Relaxed crystal structures

Re2OBr4Cl2 (C2/m), relaxed in r2SCAN+rVV10:
{"group": "C2/m", "cell": {"a": 12.529, "b": 3.835, "c": 9.014, "beta": 97.18}, "sites": [["O", "2a", 0, 0, 0], ["Re", "4i", 0.0609, 0, 0.1968], ["Cl", "4i", 0.1376, 0, 0.4384], ["Br", "4i", 0.6848, 0, 0.1414], ["Br", "4i", 0.4386, 0, 0.2541]]}

Tc2OBr4Cl2 (C2/m), relaxed in r2SCAN+rVV10:
{"group": "C2/m", "cell": {"a": 13.318, "b": 3.583, "c": 9.17, "beta": 98.06}, "sites": [["O", "2a", 0, 0, 0], ["Tc", "4i", 0.061, 0, 0.196], ["Cl", "4i", 0.1401, 0, 0.4355], ["Br", "4i", 0.688, 0, 0.1374], ["Br", "4i", 0.4392, 0, 0.2655]]}

VCl2·2H2O (P21), relaxed in r2SCAN+rVV10:
{"group": "P2_1", "cell": {"a": 6.896, "b": 5.835, "c": 6.068, "beta": 110.32}, "sites": [["V", "2a", 0.0021, 0, 0.0004], ["Cl", "2a", 0.066, 0.2503, 0.709], ["Cl", "2a", 0.7023, 0.2486, 0.9603], ["O", "2a", 0.1708, 0.2509, 0.253], ["O", "2a", 0.5513, 0.3289, 0.3967], ["H", "2a", 0.1378, 0.2459, 0.3977], ["H", "2a", 0.3302, 0.2691, 0.307], ["H", "2a", 0.6236, 0.296, 0.288], ["H", "2a", 0.6262, 0.2542, 0.5445]]}

VCl2·2H2O (Cmcm), relaxed in r2SCAN+rVV10:
{"group": "Cmcm", "cell": {"a": 7.207, "b": 9.85, "c": 5.906}, "sites": [["V", "4a", 0, 0, 0], ["O", "8g", 0.1939, 0.0738, 0.25], ["H", "8g", 0.1877, 0.5172, 0.25], ["H", "8g", 0.2305, 0.1695, 0.25], ["Cl", "4c", 0, 0.3808, 0.25], ["Cl", "4c", 0, 0.804, 0.25]]}

MoBr2Cl (Pmmn), relaxed in r2SCAN+rVV10:
{"group": "Pmmn", "origin": 2, "cell": {"a": 6.047, "b": 11.385, "c": 6.363}, "sites": [["Mo", "4f", 0.4854, 0.25, 0.2546], ["Cl", "2a", 0.25, 0.25, 0.5641], ["Cl", "2b", 0.25, 0.75, 0.0394], ["Br", "4e", 0.25, 0.4111, 0.0796], ["Br", "4e", 0.25, 0.9047, 0.5782]]}

VCl2·2H2O (C2/m), relaxed in r2SCAN+rVV10:
{"group": "C2/m", "cell": {"a": 7.376, "b": 12.702, "c": 5.775, "beta": 118.19}, "sites": [["V", "2a", 0, 0, 0], ["V", "2c", 0, 0, 0.5], ["O", "4i", 0.244, 0, 0.3988], ["O", "4h", 0, 0.3408, 0.5], ["Cl", "8j", 0.8362, 0.1317, 0.1529], ["H", "8j", 0.3334, 0.0638, 0.4488], ["H", "8j", 0.5446, 0.2061, 0.6511]]}
